Relaxed surfaces of HoScPd (Pnma)

Miller indices refer to the conventional cell with roughly a = 6.9 Å, b = 4.6 Å, c = 8.5 Å. A slab's termination, or an adsorbate's site, needn't be the most stable one. Unless it was free, the lattice is the bulk crystal's, which may come from another functional.

A (001) slab (8 Ho, 8 Pd and 8 Sc atoms), relaxed in r2SCAN:
24
Lattice="4.6931 0 0 0 6.866 0 0 0 30.8082" pbc="T T F"
Ho 3.52 0.215 7.72
Sc 1.173 4.379 8.472
Pd 1.173 1.758 8.579
Pd 3.52 5.228 9.793
Sc 3.52 2.573 9.891
Ho 1.173 0.07 10.61
Ho 1.173 3.511 11.884
Pd 3.52 1.637 12.523
Sc 3.52 5.802 12.65
Sc 1.173 0.863 13.957
Pd 1.173 5.082 14.142
Ho 3.52 3.2 14.792
Ho 3.52 6.633 16.016
Pd 1.173 1.649 16.667
Sc 1.173 4.296 16.852
Sc 3.52 2.369 18.158
Pd 3.52 5.07 18.286
Ho 1.173 0.078 18.925
Ho 1.173 3.503 20.198
Sc 3.52 6.006 20.918
Pd 3.52 1.795 21.015
Pd 1.173 5.191 22.229
Sc 1.173 0.946 22.337
Ho 3.52 3.648 23.088

A (210) slab (16 Ho, 16 Pd and 16 Sc atoms), relaxed in r2SCAN:
48
Lattice="8.3499 0 0 0 11.6294 0 0 0 25.0505" pbc="T T F"
Pd 1.083 0.296 7.897
Ho 2.582 3.037 7.9
Pd 3.092 6.11 7.897
Ho 1.593 8.852 7.9
Sc 7.548 2.425 8.34
Sc 0.405 5.608 8.252
Sc 4.977 8.24 8.34
Sc 3.77 11.423 8.252
Ho 5.484 4.992 9.084
Ho 7.041 10.807 9.084
Pd 4.897 2.118 9.162
Pd 7.628 7.933 9.162
Pd 0.772 3.876 10.201
Pd 3.403 9.691 10.201
Ho 1.502 0.882 10.519
Ho 2.673 6.697 10.519
Sc 3.44 3.401 11.139
Sc 0.735 9.216 11.139
Sc 4.84 0.389 11.238
Sc 7.685 6.203 11.238
Ho 6.93 2.899 11.623
Ho 5.595 8.714 11.623
Pd 4.962 5.755 11.829
Pd 7.563 11.569 11.829
Pd 3.388 1.821 13.221
Pd 0.787 7.636 13.221
Ho 1.42 4.676 13.427
Ho 2.755 10.491 13.427
Sc 0.665 1.372 13.813
Sc 3.51 7.187 13.813
Sc 4.91 4.174 13.912
Sc 7.615 9.989 13.912
Ho 5.677 0.879 14.531
Ho 6.848 6.694 14.531
Pd 7.578 3.7 14.85
Pd 4.947 9.514 14.85
Pd 3.453 5.458 15.888
Pd 0.722 11.273 15.888
Ho 2.866 2.583 15.966
Ho 1.309 8.398 15.966
Sc 0.802 5.15 16.711
Sc 3.373 10.965 16.711
Sc 7.944 1.968 16.799
Sc 4.58 7.782 16.799
Pd 5.258 1.465 17.154
Ho 5.768 4.538 17.151
Pd 7.267 7.28 17.154
Ho 6.756 10.353 17.151

A (010) slab (12 Ho, 12 Pd and 12 Sc atoms), relaxed in r2SCAN:
36
Lattice="6.866 0 0 0 8.3499 0 0 0 27.0727" pbc="T T F"
Sc 2.507 0.798 7.61
Sc 5.94 3.377 7.61
Ho 3.273 5.718 7.811
Ho 6.706 6.807 7.811
Pd 5.124 0.807 8.02
Pd 1.691 3.368 8.02
Pd 5.191 4.988 9.844
Pd 1.758 7.537 9.844
Ho 0.198 1.484 10.006
Ho 3.631 2.691 10.006
Sc 0.95 4.804 10.072
Sc 4.383 7.72 10.072
Sc 2.479 0.647 12.357
Pd 5.138 0.818 12.421
Pd 1.705 3.357 12.421
Sc 5.912 3.528 12.357
Ho 3.301 5.635 12.374
Ho 6.734 6.889 12.374
Ho 0.132 1.461 14.699
Ho 3.565 2.714 14.699
Sc 0.954 4.822 14.715
Pd 5.161 4.993 14.652
Pd 1.728 7.532 14.652
Sc 4.387 7.703 14.715
Sc 2.483 0.63 17
Sc 5.916 3.545 17
Ho 3.235 5.659 17.067
Ho 6.668 6.866 17.067
Pd 5.108 0.813 17.229
Pd 1.675 3.362 17.229
Pd 5.175 4.982 19.052
Pd 1.742 7.543 19.052
Ho 0.16 1.543 19.262
Ho 3.593 2.632 19.262
Sc 0.926 4.973 19.463
Sc 4.359 7.552 19.463

A (112) slab (16 Ho, 16 Pd and 16 Sc atoms), relaxed in r2SCAN:
48
Lattice="8.3167 0 0 -3.02 11.3915 0 0 0 25.6072" pbc="T T F"
Sc -0.481 5.383 7.876
Ho 3.058 2.315 8.199
Pd 0.727 0.208 8.256
Pd 5.947 3.261 8.264
Ho 1.877 7.715 8.366
Sc 5.353 8.885 8.378
Ho 6.092 0.099 8.625
Sc -0.066 10.325 8.941
Ho 4.616 5.558 9.031
Pd 1.75 4.648 9.169
Sc -0.095 2.503 9.36
Pd -0.925 7.613 9.39
Pd 3.242 8.971 10.303
Sc 5.26 2.764 10.721
Pd 3.362 0.769 10.849
Ho -2.486 11.056 11.041
Ho -0.783 5.199 11.166
Sc 2.469 6.298 11.297
Sc 5.387 7.807 11.427
Ho 0.307 8.761 11.688
Ho 2.075 3.035 11.752
Pd 7.513 1.971 11.983
Sc 2.536 11.156 11.951
Pd 4.691 5.154 12.197
Pd 0.605 6.237 13.41
Pd -2.217 9.42 13.624
Sc 2.76 0.236 13.656
Ho 4.99 2.631 13.92
Ho 3.222 8.357 13.855
Sc -0.09 3.585 14.18
Sc 2.828 5.094 14.31
Ho 6.08 6.193 14.442
Ho 7.783 0.335 14.566
Pd 1.935 10.623 14.758
Sc 0.037 8.627 14.886
Pd 2.055 2.421 15.304
Pd 6.222 3.779 16.217
Sc 5.392 8.888 16.248
Pd 3.546 6.743 16.439
Ho 0.681 5.834 16.576
Sc 5.363 1.067 16.666
Ho -0.795 11.293 16.983
Sc -0.057 2.507 17.23
Ho 3.42 3.677 17.241
Pd -0.65 8.13 17.343
Ho 2.238 9.076 17.408
Pd 4.569 11.184 17.352
Sc 5.778 6.009 17.732

A (101) slab (8 Ho, 8 Pd and 8 Sc atoms), relaxed in r2SCAN with the first 12 atoms held:
24
Lattice="4.6931 0 0 0 10.8103 0 0 0 24.2969" pbc="T T F"
Sc 1.173 9.735 9.827
Pd 3.52 4.927 10.31
Sc 1.173 3.335 10.645
Ho 3.52 1.049 11.107
Ho 1.173 6.63 11.321
Pd 3.52 9.098 11.324
Pd 1.173 1.712 12.973
Ho 3.52 4.18 12.976
Ho 1.173 9.762 13.19
Sc 3.52 7.475 13.652
Pd 1.173 5.884 13.987
Sc 3.52 1.075 14.47
Ho 3.52 10.587 7.679
Ho 1.173 5.418 7.946
Pd 1.173 8.189 7.859
Sc 3.52 3.014 8.447
Pd 1.173 1.469 8.675
Sc 3.52 7.521 9.146
Sc 1.173 3.289 15.151
Pd 3.52 9.341 15.622
Sc 1.173 7.796 15.849
Pd 3.52 2.621 16.438
Ho 3.52 5.392 16.35
Ho 1.173 0.223 16.618

A (201) slab (16 Ho, 16 Pd and 16 Sc atoms), relaxed in r2SCAN:
48
Lattice="4.6931 0 0 0 18.0561 0 0 0 27.4188" pbc="T T F"
Sc 1.173 17.71 7.793
Sc 3.52 3.491 7.91
Pd 1.173 2.092 8.444
Ho 1.173 6.219 8.385
Ho 1.173 14.521 8.386
Pd 3.52 16.393 8.919
Pd 1.173 8.994 8.976
Ho 3.52 11.319 9.26
Pd 3.52 5.257 9.926
Ho 3.52 1.071 9.951
Sc 3.52 8.028 10.014
Sc 1.173 3.644 10.428
Pd 1.173 12.721 10.471
Sc 3.52 14.326 10.77
Ho 1.173 16.678 11.068
Sc 1.173 10.032 11.312
Pd 1.173 1.266 11.878
Ho 1.173 6.668 11.901
Pd 3.52 8.821 12.569
Ho 3.52 3.913 12.673
Ho 3.52 11.6 12.945
Sc 1.173 13.856 12.944
Sc 3.52 0.301 13.147
Pd 3.52 15.509 13.239
Pd 1.173 5.158 14.18
Sc 1.173 2.31 14.272
Sc 3.52 6.811 14.475
Ho 1.173 9.067 14.474
Ho 1.173 16.754 14.746
Pd 1.173 11.846 14.85
Pd 3.52 1.345 15.541
Ho 3.52 13.999 15.517
Sc 3.52 10.635 16.107
Ho 3.52 3.989 16.351
Sc 1.173 6.341 16.649
Pd 3.52 7.946 16.948
Sc 3.52 17.023 16.99
Sc 1.173 12.639 17.404
Ho 1.173 1.54 17.468
Pd 1.173 15.41 17.493
Ho 1.173 9.348 18.159
Pd 3.52 11.673 18.443
Pd 1.173 4.274 18.5
Pd 3.52 0.519 18.975
Ho 3.52 6.146 19.033
Ho 3.52 14.448 19.034
Sc 1.173 17.176 19.509
Sc 3.52 2.957 19.626

A (102) slab (24 Ho, 24 Pd and 24 Sc atoms), relaxed in r2SCAN:
72
Lattice="4.6931 0 0 0 32.1427 0 0 0 26.1483" pbc="T T F"
Sc 1.173 30.091 7.928
Sc 3.52 27.743 8.094
Ho 3.52 0.64 8.291
Ho 3.52 16.549 8.333
Sc 3.52 7.539 8.441
Sc 3.52 23.397 8.564
Ho 3.52 4.247 8.874
Ho 3.52 20.069 8.992
Pd 1.173 6.183 9.301
Pd 3.52 30.145 9.29
Pd 1.173 22.003 9.388
Pd 1.173 1.978 9.614
Pd 3.52 14.025 9.556
Pd 1.173 17.915 9.61
Pd 3.52 9.838 9.784
Ho 1.173 11.936 9.884
Pd 3.52 25.722 9.91
Ho 1.173 27.742 10.289
Sc 1.173 8.558 10.515
Sc 1.173 24.367 10.59
Ho 1.173 15.352 10.708
Ho 1.173 31.55 10.84
Sc 3.52 1.876 11.247
Sc 1.173 4.186 11.172
Sc 1.173 20.069 11.307
Sc 3.52 17.728 11.353
Ho 3.52 6.557 11.637
Ho 3.52 22.432 11.772
Sc 3.52 29.445 12.006
Sc 3.52 13.441 12.098
Ho 3.52 10.16 12.431
Ho 3.52 26.031 12.569
Pd 1.173 12.043 12.71
Pd 3.52 4.037 12.807
Pd 3.52 19.889 12.912
Pd 1.173 28.066 13.02
Pd 3.52 31.881 13.128
Pd 1.173 7.916 13.236
Pd 1.173 23.767 13.341
Pd 3.52 15.762 13.439
Ho 1.173 1.774 13.58
Ho 1.173 17.645 13.718
Sc 1.173 14.363 14.05
Sc 1.173 30.502 14.142
Ho 1.173 5.373 14.376
Ho 1.173 21.247 14.511
Sc 3.52 7.736 14.841
Sc 1.173 10.077 14.795
Sc 1.173 25.928 14.901
Sc 3.52 23.619 14.976
Ho 3.52 28.397 15.309
Ho 3.52 12.452 15.44
Sc 3.52 3.438 15.559
Sc 3.52 19.247 15.633
Ho 3.52 0.062 15.859
Pd 1.173 2.082 16.239
Ho 3.52 15.868 16.264
Pd 1.173 17.967 16.365
Pd 3.52 9.889 16.538
Pd 3.52 25.827 16.534
Pd 1.173 13.78 16.592
Pd 3.52 5.801 16.761
Pd 3.52 21.622 16.847
Pd 1.173 29.803 16.858
Ho 1.173 7.736 17.156
Ho 1.173 23.557 17.274
Sc 1.173 4.407 17.584
Sc 1.173 20.266 17.708
Ho 1.173 11.256 17.816
Ho 1.173 27.165 17.857
Sc 1.173 0.062 18.054
Sc 3.52 29.856 18.221

A (012) slab (16 Ho, 16 Pd and 16 Sc atoms), relaxed in r2SCAN:
48
Lattice="6.866 0 0 0 12.5627 0 0 0 26.897" pbc="T T F"
Sc 1.996 8.316 7.826
Ho 3.81 11.398 7.872
Sc 4.437 5.86 8.302
Pd 4.648 8.585 8.261
Ho 3.275 2.591 8.356
Pd 1.846 5.531 8.443
Sc 1.01 0.189 9.171
Ho 6.753 3.333 9.184
Pd 5.207 0.464 9.532
Pd 1.845 10.114 9.713
Sc 6.075 10.15 9.891
Ho 0.115 6.995 10.099
Sc 2.541 4.798 10.849
Ho 3.576 7.935 10.791
Pd 5.176 4.919 10.88
Pd 1.719 2.077 11.148
Sc 4.382 2.251 11.42
Ho 3.369 11.654 11.415
Ho 6.723 12.472 12.288
Sc 1.004 9.354 12.409
Pd 5.225 9.448 12.5
Ho 0.151 3.621 12.923
Pd 1.678 6.622 12.888
Sc 5.859 6.721 13.062
Sc 2.426 1.313 13.835
Pd 5.111 1.413 14.009
Ho 3.584 4.414 13.974
Pd 1.792 11.149 14.397
Sc 4.437 11.243 14.488
Ho 3.29 8.125 14.609
Sc 0.949 5.784 15.477
Ho 6.802 8.944 15.482
Pd 5.152 5.958 15.749
Pd 1.743 3.116 16.017
Sc 5.974 3.236 16.049
Ho 0.143 0.099 16.106
Ho 3.548 1.039 16.798
Sc 2.642 10.447 17.007
Pd 5.278 10.483 17.184
Pd 1.774 7.571 17.365
Ho 3.32 4.701 17.713
Sc 4.443 7.846 17.726
Pd 5.279 2.503 18.454
Ho 6.708 5.444 18.541
Sc 1.004 2.175 18.595
Pd 1.215 12.013 18.636
Ho 0.377 9.2 19.025
Sc 5.429 12.281 19.071

A (013) slab (20 Ho, 20 Pd and 20 Sc atoms), relaxed in r2SCAN:
60
Lattice="6.866 0 0 0 16.3691 0 0 0 25.9751" pbc="T T F"
Ho 3.399 7.592 7.821
Ho 0.034 15.777 7.821
Sc 1.016 5.09 8.143
Sc 2.417 13.274 8.143
Pd 1.428 2.299 8.337
Sc 5.692 2.615 8.291
Pd 2.005 10.484 8.337
Sc 4.607 10.8 8.291
Pd 5.276 5.392 8.632
Pd 5.023 13.577 8.632
Ho 3.395 0.021 8.706
Ho 0.038 8.206 8.706
Ho 3.218 3.654 10.136
Ho 0.215 11.838 10.136
Pd 1.873 6.581 10.324
Pd 1.56 14.766 10.324
Sc 0.757 1.225 10.596
Pd 4.956 1.302 10.636
Sc 2.676 9.409 10.596
Pd 5.343 9.487 10.636
Sc 4.491 6.768 10.745
Sc 5.808 14.953 10.745
Ho 6.687 4.289 11.107
Ho 3.612 12.473 11.107
Ho 0.308 7.836 12.377
Ho 3.125 16.02 12.377
Pd 1.686 2.609 12.855
Sc 2.478 5.393 12.944
Pd 1.747 10.793 12.855
Sc 0.955 13.578 12.944
Sc 4.388 2.68 13.031
Sc 5.911 10.864 13.031
Pd 5.18 5.465 13.12
Pd 5.119 13.649 13.12
Ho 6.558 0.237 13.598
Ho 3.741 8.422 13.598
Ho 0.179 3.784 14.868
Ho 3.254 11.969 14.868
Sc 2.375 1.305 15.23
Sc 1.058 9.489 15.23
Pd 1.91 6.771 15.339
Pd 1.523 14.955 15.339
Sc 6.109 6.849 15.38
Sc 4.19 15.033 15.38
Pd 4.993 1.492 15.651
Pd 5.306 9.677 15.651
Ho 3.648 4.419 15.839
Ho 6.651 12.604 15.839
Pd 1.59 2.681 17.343
Ho 3.471 8.052 17.269
Pd 1.843 10.865 17.343
Ho 6.828 16.236 17.269
Pd 5.438 5.774 17.638
Pd 4.861 13.958 17.638
Sc 1.174 5.458 17.684
Sc 2.259 13.642 17.684
Sc 5.85 2.983 17.832
Sc 4.449 11.168 17.832
Ho 3.467 0.481 18.154
Ho 6.832 8.665 18.154
